Relaxed structures from a DFT study of perovskite CaZrO3; (111) film at -2% biaxial strain

They can include metastable forms, forms that only their symmetry keeps from distorting, and reference structures, such as a clean host or a free molecule. Many lattices were held, and may come from another functional. Learned potentials proposed many of the starting structures, and made any amorphous part.

A crystal, started in the perovskite structure (CaZrO3), relaxed in PBEsol while clamped as a (111) film:
{"group": "P2_1/c", "cell": {"a": 7.87, "b": 5.531, "c": 5.736, "beta": 91.94}, "sites": [["Ca", "4e", 0.2514, 0.514, 0.0533], ["O", "4e", 0.0598, 0.698, 0.8014], ["O", "4e", 0.2495, 0.113, 0.9557], ["O", "4e", 0.4413, 0.696, 0.7993], ["Zr", "2a", 0, 0, 0], ["Zr", "2b", 0.5, 0, 0]]}

A crystal, started in the perovskite structure (CaZrO3), relaxed in r2SCAN+rVV10 while clamped as a (111) film:
{"group": "P2_1/c", "cell": {"a": 7.885, "b": 5.543, "c": 5.749, "beta": 91.93}, "sites": [["Ca", "4e", 0.2514, 0.5136, 0.0536], ["O", "4e", 0.0591, 0.6973, 0.8018], ["O", "4e", 0.2495, 0.1124, 0.956], ["O", "4e", 0.4419, 0.6953, 0.7998], ["Zr", "2a", 0, 0, 0], ["Zr", "2b", 0.5, 0, 0]]}

A crystal, started in the perovskite structure (CaZrO3), relaxed in LDA while clamped as a (111) film:
{"group": "P2_1/c", "cell": {"a": 7.794, "b": 5.48, "c": 5.691, "beta": 91.95}, "sites": [["Ca", "4e", 0.2515, 0.5149, 0.0554], ["O", "4e", 0.0617, 0.6976, 0.8017], ["O", "4e", 0.2495, 0.1162, 0.9537], ["O", "4e", 0.4398, 0.6947, 0.8002], ["Zr", "2a", 0, 0, 0], ["Zr", "2b", 0.5, 0, 0]]}
